Relaxed surfaces of Cu3Sn4 (C2/m)

Miller indices refer to the conventional cell with roughly a = 12.6 Å, b = 4.2 Å, c = 5.3 Å, beta = 105.0°. A slab's termination, or an adsorbate's site, needn't be the most stable one. Unless it was free, the lattice is the bulk crystal's, which may come from another functional.

A (100) slab (18 Cu and 24 Sn atoms), relaxed in r2SCAN+rVV10:
42
Lattice="6.8841 0 0 1.7484 6.6584 0 0 0 32.0337" pbc="T T F"
Sn 4.072 3.149 7.83
Sn 7.105 2.701 8.091
Sn 4.417 6.193 8.082
Sn 7.363 5.686 8.742
Cu 2.58 1.995 9.601
Cu 0.654 0.508 9.807
Cu 5.429 4.193 9.897
Sn 5.188 1.611 10.647
Sn 2.872 4.615 10.649
Cu 7.515 3.128 10.749
Cu 4.928 6.479 10.74
Sn 1.631 1.264 12.327
Sn 6.037 4.66 12.391
Cu 4.127 0.606 13.019
Cu 1.623 3.839 13.036
Sn 8.28 6.399 13.829
Sn 4.048 3.116 13.857
Sn 7.157 2.829 15.137
Sn 4.55 6.201 15.09
Cu 2.421 4.519 15.527
Cu 4.991 1.201 15.55
Cu 0.44 0.332 16.484
Cu 4.758 3.673 16.507
Sn 2.629 1.991 16.943
Sn 6.906 5.363 16.897
Sn 5.783 1.793 18.205
Sn 3.131 5.077 18.177
Cu 1.304 0.928 19.014
Cu 5.556 4.354 18.998
Sn 1.142 3.533 19.643
Sn 3.8 0.27 19.706
Cu 2.251 1.713 21.294
Cu 6.548 5.064 21.284
Sn 4.307 3.577 21.385
Sn 1.991 6.581 21.386
Cu 1.75 4 22.137
Cu 4.777 1.026 22.227
Cu 4.599 6.197 22.433
Sn 6.7 2.506 23.291
Sn 6.959 5.491 23.943
Sn 2.762 1.999 23.951
Sn 3.107 5.044 24.204

A (001) slab (18 Cu and 24 Sn atoms), relaxed in r2SCAN+rVV10:
42
Lattice="4.2044 0 0 0 12.4237 0 0 0 29.8592" pbc="T T F"
Sn 0 2.915 7.925
Sn 2.102 8.988 8.125
Sn 2.102 11.967 8.322
Sn 0 5.933 8.549
Cu 2.102 4.288 9.045
Cu 0 10.436 9.215
Cu 0 0.682 9.511
Sn 2.102 2.038 10.452
Cu 0 3.909 10.581
Sn 0 8.128 10.632
Cu 2.102 9.95 10.709
Sn 2.102 5.559 11.318
Sn 0 11.543 11.565
Cu 0 1.697 12.166
Cu 2.102 7.892 12.41
Sn 0 4.146 13.243
Sn 2.102 10.298 13.391
Sn 2.102 1.417 13.813
Sn 0 7.602 14.04
Cu 2.102 5.805 14.098
Cu 0 12.043 14.158
Cu 2.102 11.564 15.701
Sn 2.102 3.581 15.819
Cu 0 5.378 15.761
Sn 0 9.766 16.046
Sn 0 0.885 16.469
Sn 2.102 7.037 16.616
Cu 0 3.291 17.449
Cu 2.102 9.486 17.693
Sn 2.102 12.064 18.294
Sn 0 5.624 18.542
Cu 0 1.233 19.151
Sn 2.102 3.055 19.227
Cu 2.102 7.275 19.278
Sn 0 9.145 19.407
Cu 2.102 10.501 20.348
Cu 2.102 0.747 20.644
Cu 0 6.895 20.814
Sn 2.102 5.25 21.31
Sn 0 11.639 21.537
Sn 0 2.195 21.735
Sn 2.102 8.268 21.934

A (310) slab (24 Cu and 32 Sn atoms), relaxed in r2SCAN+rVV10:
56
Lattice="5.451 0 0 1.6743 17.2969 0 0 0 25.788" pbc="T T F"
Sn 5.241 14.828 7.476
Sn 2.046 6.535 8.111
Sn 3.752 1.463 8.286
Sn 1.777 9.932 8.447
Cu 5.93 12.352 8.383
Sn 3.204 12.686 8.383
Cu 2.559 3.895 8.523
Sn 5.287 4.108 8.598
Sn 3.026 16.417 8.784
Cu 1.139 1.822 9.085
Sn 4.889 7.712 9.131
Cu 4.516 10.406 9.146
Cu 5.788 16.48 9.55
Cu 1.42 14.259 9.671
Cu 3.607 5.573 10.131
Sn 2.177 3.405 11.049
Sn 5.447 12.224 10.953
Cu 2.404 0.634 11.07
Cu 5.862 9.481 11.114
Sn 5.139 1.119 11.232
Sn 3.101 9.764 11.318
Sn 1.793 7.031 11.356
Cu 2.283 15.933 11.356
Sn 2.832 13.31 11.762
Sn 5.02 15.477 11.811
Cu 4.536 7.319 11.902
Sn 5.112 4.584 12.02
Cu 3.695 2.435 12.937
Cu 1.542 11.246 12.851
Sn 5.576 9.098 13.768
Cu 0.701 6.362 13.886
Sn 2.405 0.372 14.025
Sn 1.891 15.501 13.977
Sn 3.444 6.651 14.432
Cu 4.628 15.045 14.432
Sn 2.136 3.917 14.47
Sn 5.549 12.562 14.556
Cu 4.826 4.2 14.674
Sn 3.06 10.276 14.739
Cu 2.833 13.048 14.718
Sn 5.241 1.457 14.835
Cu 1.63 8.108 15.657
Cu 5.491 16.719 16.117
Cu 6.574 14.498 16.238
Cu 0.721 3.275 16.642
Sn 5.799 5.969 16.657
Cu 4.098 11.859 16.703
Sn 3.885 14.561 17.004
Sn 5.401 9.573 17.19
Sn 3.46 3.75 17.341
Cu 2.678 9.786 17.265
Sn 2.033 0.996 17.405
Cu 4.758 1.329 17.405
Sn 1.485 12.219 17.502
Sn 3.191 7.146 17.677
Sn 1.671 16.151 18.312

A (310) slab (36 Cu and 48 Sn atoms), relaxed in r2SCAN+rVV10:
84
Lattice="5.451 0 0 1.6743 17.2969 0 0 0 31.5419" pbc="T T F"
Sn 5.452 14.771 7.557
Sn 2.035 6.532 8.055
Sn 3.731 1.513 8.2
Cu 2.542 3.899 8.454
Sn 5.3 4.099 8.514
Sn 1.927 9.915 8.483
Cu 6.152 12.358 8.469
Sn 3.378 12.697 8.47
Sn 3.23 16.36 8.994
Cu 1.13 1.789 9.115
Sn 4.901 7.742 9.095
Cu 4.664 10.425 9.174
Cu 6.041 16.597 9.364
Cu 1.622 14.304 9.869
Cu 3.631 5.579 10.04
Sn 2.152 3.458 10.992
Sn 5.61 12.196 11.011
Cu 2.53 0.699 11.052
Cu 6.004 9.443 11.103
Sn 5.21 1.097 11.308
Sn 1.82 6.995 11.326
Sn 3.237 9.733 11.361
Sn 5.38 15.484 11.62
Cu 2.683 15.963 11.801
Cu 4.573 7.299 11.853
Sn 3.032 13.268 11.922
Sn 5.057 4.568 12.006
Cu 3.629 2.454 12.93
Cu 1.668 11.173 12.927
Sn 2.115 0.412 13.769
Sn 5.644 9.074 13.751
Cu 6.03 6.353 13.911
Cu 4.141 14.997 14.018
Sn 3.299 6.657 14.203
Sn 6.89 15.351 14.284
Sn 1.933 3.898 14.391
Sn 5.456 12.57 14.405
Cu 4.655 4.229 14.732
Cu 2.746 12.893 14.707
Sn 5.07 1.483 14.933
Sn 3.155 10.165 14.858
Cu 1.681 8.095 15.724
Cu 5.231 16.751 15.818
Sn 5.618 6.066 16.609
Sn 3.757 14.681 16.684
Cu 0.582 3.32 16.81
Cu 4.166 11.953 16.835
Sn 1.455 12.276 17.137
Sn 3.304 3.651 17.151
Sn 1.938 0.893 17.339
Sn 5.473 9.496 17.258
Cu 2.771 9.849 17.524
Cu 4.658 1.196 17.631
Sn 3.122 7.138 17.773
Sn 6.718 15.773 17.791
Cu 1.608 5.096 18.611
Cu 5.244 13.673 18.615
Sn 5.631 2.982 19.536
Sn 3.879 11.578 19.62
Cu 0.664 0.25 19.689
Cu 4.228 8.883 19.741
Sn 1.531 9.362 19.922
Sn 3.417 0.554 20.216
Sn 5.478 6.453 20.234
Sn 3.675 15.114 20.181
Cu 6.358 15.404 20.439
Sn 3.085 4.092 20.55
Cu 2.707 6.85 20.49
Sn 1.302 12.65 20.531
Cu 1.606 1.97 21.502
Cu 5.29 10.542 21.673
Cu 0.87 8.249 22.178
Cu 4.107 5.761 22.427
Cu 2.248 14.421 22.368
Sn 2.01 17.104 22.447
Sn 3.681 8.487 22.548
Sn 5.388 3.45 23.028
Cu 2.695 3.651 23.088
Sn 3.533 12.149 23.072
Cu 6.211 12.488 23.073
Sn 4.984 14.931 23.059
Sn 1.506 6.037 23.342
Sn 3.202 1.018 23.487
Sn 1.46 10.075 23.985

A (20-1) slab (9 Cu and 12 Sn atoms), relaxed in r2SCAN+rVV10 with the first 7 atoms held:
21
Lattice="4.2044 0 0 2.1022 6.9075 0 0 0 26.9497" pbc="T T F"
Sn 2.102 0.372 11.81
Sn 2.102 5.009 12.09
Sn 4.204 2.701 13.431
Cu 4.204 5.471 13.907
Cu 2.102 1.285 14.285
Cu 2.102 4.006 14.663
Sn 2.102 6.776 15.14
Sn 2.108 3.081 7.23
Sn 4.2 0.791 7.466
Sn 4.207 5.504 8.474
Cu 2.102 1.347 9.346
Cu 2.101 4.146 9.657
Cu 2.102 6.787 10.071
Sn 4.205 2.703 10.383
Sn 4.208 4.526 16.459
Sn 2.111 2.28 16.669
Sn 2.102 6.772 18.305
Cu 4.207 2.663 18.46
Cu 4.205 5.339 18.934
Cu 2.103 1.226 19.01
Sn 2.101 3.839 19.765

A (311) slab (15 Cu and 20 Sn atoms), relaxed in r2SCAN+rVV10:
35
Lattice="6.8841 0 0 2.3565 8.5328 0 0 0 25.0838" pbc="T T F"
Sn 5.141 7.408 7.323
Sn 6.011 0.128 7.933
Sn 4.005 2.426 7.918
Cu 1.651 1.137 8.066
Cu 5.17 4.887 8.136
Cu 7.371 6.21 8.202
Sn 7.342 3.434 8.417
Sn 2.801 5.338 9.141
Cu 2.434 2.556 10.209
Sn 5.843 6.362 10.326
Cu 8.342 7.381 10.33
Cu 4.749 3.778 10.382
Sn 3.843 8.455 10.368
Sn 4.647 1.073 10.848
Sn 7.015 2.946 11.573
Cu 6.692 0.237 12.519
Sn 3.15 3.997 12.465
Cu 5.642 5.074 12.542
Cu 2.235 1.378 12.564
Sn 8.134 6.15 12.619
Sn 4.269 7.201 13.511
Sn 4.281 0.542 14.235
Sn 0.557 1.692 14.716
Cu 6.535 6.37 14.702
Cu 2.942 2.766 14.754
Sn 5.441 3.786 14.758
Cu 8.85 7.592 14.874
Sn 1.599 4.809 15.943
Sn 3.942 6.714 16.666
Cu 3.913 3.937 16.882
Cu 6.114 5.261 16.948
Cu 0.393 0.478 17.017
Sn 2.916 1.486 17.151
Sn 7.279 7.721 17.166
Sn 6.144 2.74 17.76

A (40-1) slab (24 Cu and 32 Sn atoms), relaxed in r2SCAN+rVV10:
56
Lattice="8.4089 0 0 2.1022 10.7828 0 0 0 26.2938" pbc="T T F"
Sn 8.235 3.888 8
Sn 4.224 4.176 8.214
Sn 2.098 1.783 8.324
Sn 4.309 9.415 8.285
Sn 6.29 1.641 8.4
Sn 8.24 9.106 8.627
Cu 4.202 0.158 8.749
Cu 4.105 6.894 8.692
Cu 8.4 0.036 8.83
Sn 1.69 6.035 8.906
Sn 6.613 6.372 9.004
Cu 2.227 8.46 9.684
Cu 2.079 3.785 10.244
Cu 6.343 3.859 10.179
Cu 8.395 2.236 10.259
Cu 4.218 2.276 10.263
Sn 6.301 10.397 11.229
Sn 4.285 7.811 11.332
Sn 8.399 7.879 11.422
Sn 2.127 10.544 11.399
Cu 2.066 6.19 11.612
Sn 4.214 4.617 11.697
Cu 6.385 6.148 11.671
Sn 8.423 4.476 11.848
Sn 2.161 1.837 12.031
Sn 6.265 1.852 12.001
Cu 2.117 8.499 13.126
Cu 8.414 10.158 13.123
Cu 6.301 8.52 13.17
Cu 4.19 10.179 13.168
Sn 6.349 6.044 14.292
Sn 2.043 6.058 14.262
Sn 4.191 3.42 14.446
Cu 6.229 1.748 14.622
Sn 8.399 3.278 14.597
Cu 2.139 1.706 14.681
Sn 4.214 0.017 14.871
Sn 4.18 8.134 14.895
Sn 8.328 0.084 14.961
Sn 8.415 8.282 15.065
Cu 2.125 4.11 16.049
Cu 8.395 5.62 16.031
Cu 4.218 5.659 16.035
Cu 6.27 4.037 16.115
Cu 4.079 10.218 16.61
Sn 6.001 1.524 17.29
Sn 2.514 1.86 17.388
Cu 8.411 7.737 17.544
Cu 4.213 7.859 17.464
Cu 8.509 1.001 17.602
Sn 6.476 9.572 17.667
Sn 6.323 6.254 17.894
Sn 2.107 6.112 17.97
Sn 1.997 9.263 18.008
Sn 8.389 3.719 18.08
Sn 4.378 4.007 18.294

A (51-1) slab (15 Cu and 20 Sn atoms), relaxed in r2SCAN+rVV10 with the first 13 atoms held:
35
Lattice="6.8841 0 0 -1.0308 9.2965 0 0 0 24.3953" pbc="T T F"
Sn 0.442 5.668 10.678
Cu 4.316 2.568 10.788
Sn 0.276 8.763 10.898
Cu 2.603 7.252 11.379
Sn 4.19 5.032 11.82
Sn 1.874 2.671 11.875
Cu 3.462 0.451 12.317
Sn 4.758 8.236 12.798
Cu 1.748 5.135 12.907
Sn 5.623 2.034 13.017
Cu 1.066 0.523 13.498
Sn 1.623 7.6 13.939
Sn 6.19 5.238 13.994
Sn 1.473 9.204 7.389
Sn 6.058 6.771 7.74
Sn 3.162 3.404 8.126
Cu 0.794 4.743 8.307
Sn 2.828 6.481 8.591
Cu -0.875 9.237 8.662
Sn -0.219 2.494 9.184
Cu 5.171 4.691 9.345
Sn 4.571 0.12 9.64
Cu 2.228 1.466 9.582
Cu 5.006 7.184 10.278
Cu 0.841 3.023 14.344
Cu 5.999 7.722 15.008
Sn 3.158 1.461 15.065
Cu 5.594 0.511 15.192
Cu 5.244 3.124 15.43
Sn 2.813 4.575 15.415
Cu 5.165 5.557 16.317
Sn 3.485 7.62 16.31
Sn 0.817 0.663 16.625
Sn 0.332 3.857 17.064
Sn 0.571 6.942 17.091
